Relaxed surfaces of AgGaAlCuS4 (P2221)

Miller indices refer to the conventional cell with roughly a = 5.5 Å, b = 10.5 Å, c = 5.5 Å. A slab's termination, or an adsorbate's site, needn't be the most stable one. Unless it was free, the lattice is the bulk crystal's, which may come from another functional.

A (011) slab (6 Ag, 6 Al, 6 Cu, 6 Ga and 24 S atoms), relaxed in r2SCAN+rVV10 with the first 18 atoms held:
48
Lattice="5.4896 0 0 0 11.8293 0 0 0 28.3384" pbc="T T F"
S 4.04 8.049 11.447
Cu 2.745 4.193 12.046
Ag 0 9.958 12.124
S 3.943 0 12.69
S 1.3 5.915 12.69
Ag 0 1.871 13.255
Cu 2.745 7.636 13.333
S 4.04 3.781 13.932
S 1.449 9.418 14.077
Al 0 5.427 14.484
Ga 2.745 11.246 14.533
S 1.546 1.262 15.112
S 4.19 7.176 15.112
Ga 2.745 3.107 15.692
Al 0 8.926 15.741
S 1.449 4.934 16.148
S 4.04 10.572 16.293
Cu 2.745 6.717 16.892
S 3.501 9.224 7.499
S 1.105 3.57 7.694
Ag 5.318 7.799 7.894
Cu 2.733 2.317 8.213
Ag 5.214 10.617 8.583
Cu 2.486 4.796 8.989
S 4.247 1.126 9.148
S 1.486 6.837 9.258
Al 0.12 2.924 9.575
Ga 2.823 8.727 9.581
S 1.559 10.562 10.218
S 4.254 4.61 10.333
Ga 2.76 0.575 10.836
Al 5.489 6.415 10.914
S 1.481 2.394 11.329
Ag 0.017 0.665 17.062
S 3.957 2.589 17.543
S 1.289 8.407 17.53
Cu 2.797 10.06 18.172
Ag 0.243 4.27 18.282
S 4.102 6.208 18.663
S 1.62 0.084 18.892
Al 5.484 7.928 19.355
Ga 2.824 2.024 19.467
Al 5.175 11.589 19.908
Ga 2.384 5.715 19.997
S 4.171 9.632 19.977
S 1.543 3.687 20.325
S 4.315 1.404 21.01
S 1.288 7.289 21.031

A (120) slab (6 Ag, 6 Al, 6 Cu, 6 Ga and 24 S atoms), relaxed in r2SCAN+rVV10:
48
Lattice="5.4635 0 0 0 15.1864 0 0 0 24.1219" pbc="T T F"
S 0.189 1.264 6.565
S 5.347 12.061 7.105
S 0.028 4.807 7.345
Ag 0.912 14.263 7.395
S 0.033 8.397 7.613
Ga 1.03 2.833 7.754
Cu 1.051 10.41 8.008
Al 0.971 6.549 8.303
Ag 4.493 0.931 8.765
Ga 4.219 12.305 8.975
S 2.824 14.163 9.107
S 2.909 10.388 9.215
S 2.701 2.878 9.265
Cu 4.212 4.673 9.273
S 2.88 6.569 9.393
Al 4.115 8.532 9.374
S 5.448 12.455 10.935
Ga 1.452 14.176 10.923
S 0.122 0.894 11.092
Al 1.442 2.712 11.144
Ag 1.294 10.365 11.145
S 0.085 4.545 11.176
Cu 1.408 6.479 11.155
S 5.384 8.244 11.238
S 2.817 2.704 12.946
S 2.652 14.191 12.884
Cu 4.14 0.77 12.967
Al 4.174 4.537 12.978
S 2.853 6.354 13.03
Ag 4.026 12.07 12.977
Ga 4.184 8.259 13.199
S 2.716 9.98 13.187
S 0.148 0.68 14.729
Al 1.383 13.903 14.748
Cu 1.48 2.575 14.849
S 5.432 4.371 14.857
S 0.177 12.048 14.907
S 0.093 8.272 15.015
Ga 1.488 10.13 15.147
Ag 1.762 6.318 15.356
Al 3.702 0.7 15.819
Cu 3.782 12.025 16.114
Ga 3.762 4.416 16.368
S 2.765 14.038 16.509
Ag 3.644 8.172 16.727
S 2.76 2.442 16.777
S 2.615 10.374 17.017
S 2.921 5.985 17.557

A (011) slab (12 Ag, 12 Al, 12 Cu, 12 Ga and 48 S atoms), relaxed in r2SCAN+rVV10 with the first 42 atoms held:
96
Lattice="10.9792 0 0 0 11.8293 0 0 0 28.9377" pbc="T T F"
S 4.04 8.049 11.447
S 9.53 8.049 11.447
Cu 2.745 4.193 12.046
Cu 8.234 4.193 12.046
Ag 0 9.958 12.124
Ag 5.49 9.958 12.124
S 3.943 0 12.69
S 9.433 0 12.69
S 1.3 5.915 12.69
S 6.789 5.915 12.69
Ag 0 1.871 13.255
Ag 5.49 1.871 13.255
Cu 2.745 7.636 13.333
Cu 8.234 7.636 13.333
S 4.04 3.781 13.932
S 9.53 3.781 13.932
S 1.449 9.418 14.077
S 6.939 9.418 14.077
Al 0 5.427 14.484
Al 5.49 5.427 14.484
Ga 2.745 11.246 14.533
Ga 8.234 11.246 14.533
S 1.546 1.262 15.112
S 7.036 1.262 15.112
S 4.19 7.176 15.112
S 9.679 7.176 15.112
Ga 2.745 3.107 15.692
Ga 8.234 3.107 15.692
Al 0 8.926 15.741
Al 5.49 8.926 15.741
S 1.449 4.934 16.148
S 6.939 4.934 16.148
S 4.04 10.572 16.293
S 9.53 10.572 16.293
Cu 2.745 6.717 16.892
Cu 8.234 6.717 16.892
Ag 0 0.653 16.97
Ag 5.49 0.653 16.97
S 3.943 2.523 17.535
S 9.433 2.523 17.535
S 1.3 8.438 17.535
S 6.789 8.438 17.535
S 9.016 9.23 7.511
S 3.513 9.265 7.528
S 1.234 3.477 7.75
S 6.616 3.568 7.73
Ag 10.823 7.786 7.905
Ag 5.347 7.881 7.938
Cu 8.248 2.314 8.237
Ag 10.724 10.623 8.6
Ag 5.153 10.744 8.65
Cu 2.471 4.749 9.018
Cu 7.992 4.792 9.014
S 4.154 1.195 9.077
S 9.766 1.135 9.181
S 1.513 6.832 9.27
S 6.989 6.844 9.267
Al 0.194 2.955 9.532
Al 5.555 2.875 9.553
Ga 8.306 8.746 9.572
Ga 2.79 8.755 9.577
S 7.05 10.566 10.24
S 1.565 10.591 10.265
S 4.252 4.603 10.352
S 9.752 4.599 10.37
Ga 2.796 0.643 10.754
Ga 8.243 0.597 10.798
Al 5.475 6.409 10.885
Al 10.975 6.415 10.88
S 6.955 2.397 11.339
S 1.48 2.394 11.367
Ag 0.223 4.222 18.201
Ag 5.719 4.219 18.219
Cu 2.782 10.072 18.158
Cu 8.297 10.082 18.162
S 4.107 6.213 18.669
S 9.573 6.171 18.665
S 1.593 0.076 18.901
S 7.119 0.121 18.867
Al 5.572 7.87 19.333
Al 10.87 7.951 19.255
Ga 2.771 2.037 19.433
Ga 8.316 2.052 19.456
Al 10.606 11.604 19.85
Ga 2.359 5.658 19.905
S 4.371 9.709 19.926
Al 5.188 11.788 19.85
Ga 7.856 5.687 19.997
S 9.623 9.635 20.011
S 1.469 3.686 20.318
S 6.994 3.678 20.319
Cu 2.497 8.849 20.458
S 4.218 1.441 21.05
S 9.781 1.392 21.015
S 1.185 7.245 21.008
S 6.789 7.267 21.063

A (110) slab (6 Ag, 6 Al, 6 Cu, 6 Ga and 24 S atoms), relaxed in r2SCAN+rVV10 with the first 18 atoms held:
48
Lattice="5.4635 0 0 0 11.8414 0 0 0 28.36" pbc="T T F"
Ag 4.098 1.239 11.432
S 0 5.251 12.064
S 2.732 11.125 12.154
Al 1.366 3.53 12.631
Ga 4.098 9.356 12.581
S 2.848 7.506 13.075
S 0.117 1.791 13.356
Al 4.098 5.766 13.801
Ga 1.366 11.782 13.85
S 0 10.013 14.278
S 2.732 4.046 14.367
Ag 1.366 8.058 15
Cu 4.098 2.286 15.078
S 5.347 6.162 15.644
S 2.615 0.589 15.652
Cu 1.366 4.465 16.218
Ag 4.098 10.535 16.296
S 0 2.706 16.928
S 2.735 1.901 7.259
S 0.077 7.702 7.311
S 2.957 10.058 7.999
Ga 3.773 0.265 8.26
S 5.424 4.183 8.334
Al 0.967 6.131 8.482
Ga 1.368 2.519 8.924
Al 4.145 8.358 8.885
S 0.115 0.649 9.494
S 2.834 6.556 9.596
Ag 1.559 10.468 10.007
Cu 4.179 4.747 10.184
S 2.594 3.125 10.784
S 5.356 8.746 10.782
Cu 1.352 7.008 11.297
S 2.748 8.557 17.046
Al 1.328 0.97 17.463
Ga 4.142 6.817 17.484
S 2.893 4.953 17.946
S 0.133 11.038 18.222
Al 4.17 3.234 18.743
Ga 1.473 9.238 18.843
S 2.801 1.432 19.124
S 0.161 7.334 19.184
Cu 3.766 11.199 19.501
Ag 1.176 5.064 19.681
Cu 1.197 2.421 20.159
Ag 4.071 8.514 20.476
S 5 3.599 20.774
S 2.322 10.019 20.765

A (101) slab (6 Ag, 6 Al, 6 Cu, 6 Ga and 24 S atoms), relaxed in r2SCAN+rVV10 with the first 16 atoms held:
48
Lattice="7.7451 0 0 0 10.492 0 0 0 24.3409" pbc="T T F"
S 4.95 0 11.072
S 1.006 5.246 11.144
Ag 2.891 1.398 11.195
Ga 6.763 1.369 11.195
S 4.775 5.246 11.246
Al 2.891 6.508 11.195
Cu 6.763 6.475 11.195
S 0.831 0 11.318
S 6.726 2.779 12.994
Cu 0.945 4.017 13.131
Al 4.818 3.984 13.131
S 2.744 7.713 13.103
Ga 0.945 9.123 13.131
Ag 4.818 9.094 13.131
S 6.891 7.713 13.16
S 2.909 2.779 13.268
S 1.145 0.125 6.641
S 4.817 5.249 7.115
S 4.711 10.311 7.331
S 0.89 5.264 7.452
Ag 6.871 1.008 7.649
Ga 2.809 0.946 7.74
Al 6.614 6.066 7.992
Cu 2.971 6.158 7.961
Ag 0.999 9.525 8.898
S 2.971 2.77 9.064
Cu 4.964 4.205 9.128
Ga 4.868 9.116 9.246
Al 1.029 3.947 9.257
S 6.763 7.851 9.316
S 6.825 2.778 9.388
S 2.949 7.872 9.407
S 1.004 0.105 14.899
S 4.854 5.288 14.954
Ga 2.913 1.351 15.087
S 0.978 5.29 15.07
Al 6.788 6.48 15.067
S 4.794 0.059 15.236
Cu 2.951 6.709 15.203
Ag 6.799 1.72 15.385
Ga 4.615 8.646 16.43
Al 0.843 3.602 16.525
Cu 4.908 3.636 16.513
Ag 1.032 8.779 16.536
S 6.582 7.695 16.929
S 2.837 2.661 16.95
S 2.969 7.571 17.31
S 6.779 2.977 17.538
